Relaxed structures: P63/mmc MoSe2(0001) on Pnma GeS(100)

9 cells of MoSe2(0001) on 5 of GeS(100), with [5-4-10] along [02-1]; the film is strained by −2.1% and −5.0% in the plane and +2.2% along its normal. The learned potential PET-MAD placed the film on the substrate, for up to three pairs of terminations. DFT then relaxed up to 6 Å on each side of the interface, with the rest of the substrate held and the rest of the film rigid, and the same atoms of each slab alone.

The interface (50 Ge, 36 Mo, 50 S and 72 Se atoms), relaxed in r2SCAN+rVV10:
208
Lattice="-7.2042 4.4093 0 -3.6021 -8.8186 0 0 0 64" pbc="T T F"
Ge -4.503 -6.173 6.7
Ge -8.105 -1.763 6.7
Ge -4.503 -1.763 6.7
Ge -0.901 -1.763 6.7
Ge -4.503 2.646 6.7
S -9.903 -4.572 7.011
S -6.301 -4.572 7.011
S -2.699 -4.572 7.011
S -6.301 -0.163 7.011
S -2.699 -0.163 7.011
S -4.499 -6.763 9.042
S -8.101 -2.353 9.042
S -4.499 -2.353 9.042
S -8.101 2.056 9.042
S -4.499 2.056 9.042
Ge -9.902 -3.952 9.343
Ge -6.3 -3.952 9.343
Ge -2.698 -3.952 9.343
Ge -6.3 0.457 9.343
Ge -2.698 0.457 9.343
Ge -8.105 -4.988 12.065
Ge -4.503 -4.988 12.065
Ge -8.105 -0.579 12.065
Ge -4.503 -0.579 12.065
Ge -0.9 -0.579 12.065
S -6.304 -6.584 12.36
S -2.702 -6.584 12.36
S -6.304 -2.174 12.36
S -2.702 -2.174 12.36
S -6.304 2.235 12.36
S -8.105 -4.379 14.43
S -4.503 -4.379 14.43
S -8.105 0.03 14.43
S -4.503 0.03 14.43
S -0.9 0.03 14.43
Ge -9.906 -2.784 14.726
Ge -6.304 -2.784 14.726
Ge -2.702 -2.784 14.726
Ge -6.304 1.626 14.726
Ge -2.702 1.626 14.726
Ge -8.105 -6.035 17.324
Ge -4.503 -6.035 17.324
Ge -8.105 -1.626 17.324
Ge -4.503 -1.626 17.324
Ge -0.9 -1.626 17.324
S -9.906 -4.44 17.62
S -6.304 -4.44 17.62
S -2.702 -4.44 17.62
S -6.304 -0.03 17.62
S -2.702 -0.03 17.62
S -4.503 -6.644 19.689
S -8.105 -2.235 19.689
S -4.503 -2.235 19.689
S -8.105 2.174 19.689
S -4.503 2.174 19.689
Ge -9.906 -3.83 19.985
Ge -6.304 -3.83 19.985
Ge -2.702 -3.83 19.985
Ge -6.304 0.579 19.985
Ge -2.702 0.579 19.985
Ge -8.105 -4.988 22.584
Ge -4.503 -4.988 22.584
Ge -8.105 -0.579 22.584
Ge -4.503 -0.579 22.584
Ge -0.9 -0.579 22.584
S -6.304 -6.584 22.879
S -2.702 -6.584 22.879
S -6.304 -2.174 22.879
S -2.702 -2.174 22.879
S -6.304 2.235 22.879
S -8.105 -4.379 24.949
S -4.503 -4.379 24.949
S -8.105 0.03 24.949
S -4.503 0.03 24.949
S -0.9 0.03 24.949
Ge -9.906 -2.784 25.244
Ge -6.304 -2.784 25.244
Ge -2.702 -2.784 25.244
Ge -6.304 1.626 25.244
Ge -2.702 1.626 25.244
Ge -4.514 -6.12 27.948
Ge -4.516 2.696 27.946
Ge -8.114 -1.721 27.962
Ge -4.513 -1.725 27.967
Ge -0.913 -1.72 27.956
S -9.921 -4.523 28.224
S -6.318 -4.519 28.22
S -2.711 -4.525 28.228
S -6.314 -0.123 28.239
S -2.715 -0.122 28.236
S -4.516 -6.727 30.309
S -8.122 -2.329 30.321
S -4.515 -2.334 30.325
S -8.114 2.083 30.316
S -4.511 2.096 30.308
Ge -9.927 -3.934 30.573
Ge -6.324 -3.944 30.572
Ge -2.708 -3.939 30.579
Ge -6.303 0.489 30.583
Ge -2.711 0.492 30.58
Se -6.55 -6.324 33.787
Se -3.349 -5.839 33.792
Se -8.548 -3.876 33.801
Se -5.351 -3.385 33.806
Se -2.156 -2.892 33.799
Se -7.36 -0.94 33.794
Se -4.161 -0.447 33.791
Se -0.95 0.045 33.792
Se -6.156 2.008 33.788
Mo -4.82 -6.968 35.492
Mo -6.818 -4.522 35.497
Mo -3.617 -4.031 35.496
Mo -8.823 -2.07 35.498
Mo -5.625 -1.576 35.497
Mo -2.423 -1.085 35.492
Mo -7.623 0.871 35.49
Mo -4.421 1.362 35.487
Mo -6.421 3.811 35.492
Se -6.555 -6.33 37.192
Se -3.354 -5.838 37.196
Se -8.555 -3.879 37.195
Se -5.352 -3.386 37.196
Se -2.151 -2.893 37.191
Se -7.358 -0.933 37.196
Se -4.155 -0.442 37.192
Se -0.952 0.043 37.191
Se -6.154 2.003 37.188
Se -4.83 -6.942 40.461
Se -6.831 -4.493 40.461
Se -3.63 -4.003 40.461
Se -8.832 -2.043 40.461
Se -5.631 -1.553 40.461
Se -2.429 -1.063 40.461
Se -7.632 0.896 40.461
Se -4.43 1.386 40.461
Se -6.431 3.836 40.461
Mo -6.565 -6.3 42.159
Mo -3.363 -5.811 42.159
Mo -8.566 -3.851 42.159
Mo -5.364 -3.361 42.159
Mo -2.162 -2.871 42.159
Mo -7.365 -0.911 42.159
Mo -4.163 -0.421 42.159
Mo -0.962 0.069 42.159
Mo -6.164 2.028 42.159
Se -4.83 -6.943 43.858
Se -6.831 -4.493 43.858
Se -3.629 -4.003 43.858
Se -8.832 -2.043 43.858
Se -5.63 -1.554 43.858
Se -2.428 -1.064 43.858
Se -7.631 0.896 43.858
Se -4.429 1.386 43.858
Se -6.431 3.836 43.858
Se -6.563 -6.288 47.158
Se -3.361 -5.798 47.158
Se -8.564 -3.838 47.158
Se -5.362 -3.348 47.158
Se -2.16 -2.858 47.158
Se -7.363 -0.899 47.158
Se -4.162 -0.409 47.158
Se -0.96 0.081 47.158
Se -6.163 2.041 47.158
Mo -4.828 -6.93 48.856
Mo -6.829 -4.481 48.856
Mo -3.627 -3.991 48.856
Mo -8.83 -2.031 48.856
Mo -5.628 -1.541 48.856
Mo -2.427 -1.051 48.856
Mo -7.63 0.909 48.856
Mo -4.428 1.399 48.856
Mo -6.429 3.848 48.856
Se -6.564 -6.288 50.553
Se -3.362 -5.798 50.553
Se -8.565 -3.838 50.553
Se -5.363 -3.348 50.553
Se -2.162 -2.858 50.553
Se -7.365 -0.899 50.553
Se -4.163 -0.409 50.553
Se -0.961 0.081 50.553
Se -6.164 2.041 50.553
Se -4.83 -6.968 53.86
Se -6.831 -4.519 53.86
Se -3.63 -4.029 53.86
Se -8.832 -2.069 53.86
Se -5.631 -1.579 53.86
Se -2.429 -1.089 53.86
Se -7.632 0.87 53.86
Se -4.43 1.36 53.86
Se -6.431 3.81 53.86
Mo -6.565 -6.327 55.55
Mo -3.363 -5.838 55.55
Mo -8.566 -3.878 55.55
Mo -5.364 -3.388 55.55
Mo -2.162 -2.898 55.55
Mo -7.365 -0.938 55.55
Mo -4.164 -0.449 55.55
Mo -0.962 0.042 55.55
Mo -6.165 2.001 55.55
Se -4.832 -6.97 57.246
Se -6.833 -4.52 57.246
Se -3.631 -4.03 57.246
Se -8.834 -2.071 57.246
Se -5.632 -1.581 57.246
Se -2.43 -1.091 57.246
Se -7.633 0.869 57.246
Se -4.431 1.359 57.246
Se -6.433 3.808 57.246

The strained slab of P63/mmc MoSe2(0001) alone (36 Mo and 72 Se atoms), relaxed in r2SCAN+rVV10:
108
Lattice="-7.2042 4.4093 0 -3.6021 -8.8186 0 0 0 38.4" pbc="T T F"
Se -6.564 -6.338 7.463
Se -3.362 -5.848 7.463
Se -8.565 -3.888 7.463
Se -5.364 -3.398 7.463
Se -2.162 -2.908 7.463
Se -7.365 -0.949 7.463
Se -4.163 -0.459 7.463
Se -0.961 0.031 7.463
Se -6.164 1.991 7.463
Mo -4.831 -6.981 9.16
Mo -6.832 -4.531 9.16
Mo -3.63 -4.041 9.16
Mo -8.833 -2.082 9.16
Mo -5.631 -1.592 9.16
Mo -2.429 -1.101 9.16
Mo -7.632 0.858 9.16
Mo -4.431 1.348 9.16
Mo -6.431 3.797 9.16
Se -6.564 -6.338 10.859
Se -3.362 -5.848 10.859
Se -8.565 -3.889 10.859
Se -5.364 -3.399 10.859
Se -2.162 -2.909 10.859
Se -7.365 -0.949 10.859
Se -4.163 -0.459 10.859
Se -0.961 0.031 10.859
Se -6.164 1.99 10.859
Se -4.833 -7.012 14.153
Se -6.835 -4.562 14.153
Se -3.633 -4.073 14.153
Se -8.836 -2.113 14.153
Se -5.634 -1.623 14.153
Se -2.432 -1.133 14.153
Se -7.635 0.827 14.153
Se -4.433 1.317 14.153
Se -6.434 3.766 14.153
Mo -6.568 -6.37 15.852
Mo -3.366 -5.88 15.852
Mo -8.569 -3.921 15.852
Mo -5.367 -3.431 15.852
Mo -2.165 -2.941 15.852
Mo -7.368 -0.981 15.852
Mo -4.167 -0.491 15.852
Mo -0.965 -0.001 15.852
Mo -6.168 1.958 15.852
Se -4.833 -7.012 17.551
Se -6.834 -4.563 17.551
Se -3.632 -4.073 17.551
Se -8.835 -2.113 17.551
Se -5.633 -1.623 17.551
Se -2.431 -1.133 17.551
Se -7.634 0.826 17.551
Se -4.433 1.316 17.551
Se -6.434 3.766 17.551
Se -6.566 -6.358 20.851
Se -3.364 -5.868 20.851
Se -8.567 -3.908 20.851
Se -5.365 -3.418 20.851
Se -2.164 -2.928 20.851
Se -7.367 -0.968 20.851
Se -4.165 -0.478 20.851
Se -0.963 0.011 20.851
Se -6.166 1.971 20.851
Mo -4.831 -7 22.549
Mo -6.832 -4.55 22.549
Mo -3.631 -4.06 22.549
Mo -8.834 -2.101 22.549
Mo -5.632 -1.611 22.549
Mo -2.43 -1.121 22.549
Mo -7.633 0.839 22.549
Mo -4.431 1.329 22.549
Mo -6.432 3.778 22.549
Se -6.567 -6.357 24.246
Se -3.365 -5.867 24.246
Se -8.569 -3.908 24.246
Se -5.367 -3.418 24.246
Se -2.165 -2.928 24.246
Se -7.368 -0.968 24.246
Se -4.166 -0.478 24.246
Se -0.964 0.012 24.246
Se -6.167 1.971 24.246
Se -4.833 -7.038 27.553
Se -6.835 -4.588 27.553
Se -3.633 -4.099 27.553
Se -8.836 -2.139 27.553
Se -5.634 -1.649 27.553
Se -2.432 -1.159 27.553
Se -7.635 0.801 27.553
Se -4.433 1.29 27.553
Se -6.434 3.74 27.553
Mo -6.568 -6.397 29.242
Mo -3.366 -5.907 29.242
Mo -8.569 -3.948 29.242
Mo -5.367 -3.458 29.242
Mo -2.166 -2.968 29.242
Mo -7.369 -1.008 29.242
Mo -4.167 -0.518 29.242
Mo -0.965 -0.028 29.242
Mo -6.168 1.931 29.242
Se -4.835 -7.04 30.939
Se -6.836 -4.59 30.939
Se -3.634 -4.1 30.939
Se -8.837 -2.14 30.939
Se -5.635 -1.65 30.939
Se -2.433 -1.16 30.939
Se -7.636 0.799 30.939
Se -4.434 1.289 30.939
Se -6.436 3.739 30.939
